Relaxed structures: I4/m Hf5Te4(100) on Fm-3m Cu(110)

2 cells of Hf5Te4(100) on 9 of Cu(110), with [001] along [1-10]; the film is strained by +0.4% and +0.3% in the plane and −0.6% along its normal. The learned potential PET-MAD placed the film on the substrate, for up to three pairs of terminations. DFT then relaxed up to 6 Å on each side of the interface, with the rest of the substrate held and the rest of the film rigid, and the same atoms of each slab alone.

The interface (90 Cu, 30 Hf and 24 Te atoms), relaxed in r2SCAN+rVV10:
144
Lattice="7.5718 0 0 0 10.7081 0 0 0 43.2" pbc="T T F"
Cu 1.266 1.783 7.178
Cu 3.789 1.783 7.178
Cu 6.313 1.783 7.178
Cu 1.266 5.352 7.178
Cu 3.789 5.352 7.178
Cu 6.313 5.352 7.178
Cu 1.266 8.921 7.178
Cu 3.789 8.921 7.178
Cu 6.313 8.921 7.178
Cu 0.004 3.568 8.313
Cu 2.528 3.568 8.313
Cu 5.052 3.568 8.313
Cu 0.004 7.137 8.313
Cu 2.528 7.137 8.313
Cu 5.052 7.137 8.313
Cu 0.004 10.706 8.313
Cu 2.528 10.706 8.313
Cu 5.052 10.706 8.313
Cu 1.267 1.785 9.61
Cu 3.791 1.785 9.61
Cu 6.315 1.785 9.61
Cu 1.267 5.354 9.61
Cu 3.791 5.354 9.61
Cu 6.315 5.354 9.61
Cu 1.267 8.924 9.61
Cu 3.791 8.924 9.61
Cu 6.315 8.924 9.61
Cu 0.001 0 10.845
Cu 2.525 0 10.845
Cu 5.049 0 10.845
Cu 0.001 3.569 10.845
Cu 2.525 3.569 10.845
Cu 5.049 3.569 10.845
Cu 0.001 7.139 10.845
Cu 2.525 7.139 10.845
Cu 5.049 7.139 10.845
Cu 1.262 1.785 12.083
Cu 3.786 1.785 12.083
Cu 6.31 1.785 12.083
Cu 1.262 5.354 12.083
Cu 3.786 5.354 12.083
Cu 6.31 5.354 12.083
Cu 1.262 8.924 12.083
Cu 3.786 8.924 12.083
Cu 6.31 8.924 12.083
Cu 0.005 0.025 13.345
Cu 2.516 0.025 13.345
Cu 5.047 0.023 13.327
Cu 5.047 3.567 13.331
Cu 0.007 7.12 13.345
Cu 2.515 7.121 13.345
Cu 5.047 7.128 13.323
Cu 0.003 3.568 13.361
Cu 2.519 3.567 13.361
Cu 3.775 1.812 14.627
Cu 6.316 1.813 14.627
Cu 3.774 5.336 14.585
Cu 6.317 5.336 14.587
Cu 1.259 8.939 14.577
Cu 3.781 8.93 14.555
Cu 6.311 8.93 14.555
Cu 1.26 1.812 14.669
Cu 1.26 5.314 14.688
Cu 2.546 0.008 15.841
Cu 5.045 0.001 15.791
Cu 7.542 0.009 15.841
Cu 5.045 3.572 15.835
Cu 0.018 7.149 15.83
Cu 2.498 7.152 15.829
Cu 5.044 7.151 15.778
Cu 0.008 3.564 15.966
Cu 2.511 3.564 15.967
Cu 6.332 5.447 17.035
Cu 3.753 5.451 17.031
Cu 3.79 8.861 17.037
Cu 6.296 8.857 17.038
Cu 1.256 8.992 17.049
Cu 1.258 1.677 17.197
Cu 3.795 1.738 17.184
Cu 6.293 1.743 17.187
Cu 1.258 5.405 17.327
Cu 5.032 3.769 18.224
Cu 5.045 10.507 18.19
Cu 0.043 7.344 18.345
Cu 2.467 7.352 18.343
Cu 5.038 7.119 18.375
Cu 2.577 10.537 18.395
Cu 7.509 10.537 18.388
Cu 3.391 5.525 19.414
Cu 6.666 5.528 19.422
Te 3.008 2.928 19.521
Te 7.044 2.929 19.532
Hf 5.021 1.016 20.399
Hf 1.244 0.909 20.453
Hf 1.244 4.629 21.005
Hf 5.023 4.372 21.159
Te 3.165 10.058 21.926
Te 6.886 10.061 21.922
Hf 3.09 2.418 22.493
Hf 6.962 2.418 22.496
Te 3.118 5.517 23.011
Te 6.934 5.517 23.009
Hf 1.24 0.379 23.916
Hf 5.026 0.375 23.941
Hf 1.24 3.877 24.505
Hf 5.027 3.861 24.482
Te 1.238 8.33 24.759
Te 5.024 8.327 24.766
Te 3.135 1.889 25.527
Te 6.921 1.889 25.527
Hf 3.13 6.385 25.77
Hf 6.916 6.385 25.77
Hf 3.13 9.797 26.37
Hf 6.916 9.797 26.37
Te 1.239 4.749 27.241
Te 5.025 4.749 27.241
Hf 1.239 7.776 27.786
Hf 5.025 7.776 27.786
Te 1.238 0.096 28.334
Te 5.024 0.096 28.334
Hf 3.136 5.749 29.202
Hf 6.922 5.749 29.202
Hf 3.132 9.171 29.8
Hf 6.918 9.171 29.8
Te 3.13 2.956 30.041
Te 6.915 2.956 30.041
Te 1.241 7.231 30.807
Te 5.027 7.231 30.807
Hf 1.236 0.974 31.083
Hf 5.022 0.974 31.083
Hf 1.236 4.473 31.679
Hf 5.022 4.473 31.679
Te 3.128 10.011 32.595
Te 6.914 10.011 32.595
Hf 3.124 2.418 33.03
Hf 6.91 2.418 33.03
Te 3.129 5.45 33.711
Te 6.915 5.45 33.711
Hf 1.235 0.602 34.343
Hf 5.021 0.602 34.343
Hf 1.234 3.637 34.927
Hf 5.02 3.637 34.927
Te 3.129 1.841 36.169
Te 6.915 1.841 36.169

The strained slab of I4/m Hf5Te4(100) alone (30 Hf and 24 Te atoms), relaxed in r2SCAN+rVV10:
54
Lattice="7.5718 0 0 0 10.7081 0 0 0 30.24" pbc="T T F"
Te 3.131 3.05 6.775
Te 6.916 3.055 6.776
Hf 1.235 1.264 7.986
Hf 5.026 1.264 7.987
Hf 1.24 4.323 8.579
Hf 5.021 4.323 8.58
Te 3.131 10.159 9.221
Te 6.917 10.158 9.223
Hf 3.131 2.502 9.874
Hf 6.917 2.503 9.874
Te 3.13 5.595 10.33
Te 6.916 5.595 10.328
Hf 1.239 0.41 11.247
Hf 5.023 0.41 11.247
Hf 1.237 3.935 11.815
Hf 5.024 3.935 11.815
Te 1.235 8.374 12.094
Te 5.021 8.374 12.094
Te 3.132 1.935 12.862
Te 6.918 1.935 12.862
Hf 3.127 6.43 13.105
Hf 6.913 6.43 13.105
Hf 3.128 9.843 13.705
Hf 6.914 9.843 13.705
Te 1.237 4.795 14.576
Te 5.023 4.795 14.576
Hf 1.237 7.822 15.121
Hf 5.023 7.822 15.121
Te 1.235 0.142 15.669
Te 5.021 0.142 15.669
Hf 3.134 5.794 16.537
Hf 6.92 5.794 16.537
Hf 3.13 9.216 17.135
Hf 6.916 9.216 17.135
Te 3.127 3.002 17.376
Te 6.913 3.002 17.376
Te 1.239 7.277 18.142
Te 5.025 7.277 18.142
Hf 1.233 1.02 18.418
Hf 5.019 1.02 18.418
Hf 1.234 4.519 19.014
Hf 5.02 4.519 19.014
Te 3.126 10.056 19.93
Te 6.912 10.056 19.93
Hf 3.122 2.463 20.365
Hf 6.908 2.463 20.365
Te 3.127 5.496 21.046
Te 6.912 5.496 21.046
Hf 1.233 0.647 21.678
Hf 5.019 0.647 21.678
Hf 1.231 3.682 22.262
Hf 5.017 3.682 22.262
Te 3.126 1.887 23.504
Te 6.912 1.887 23.504
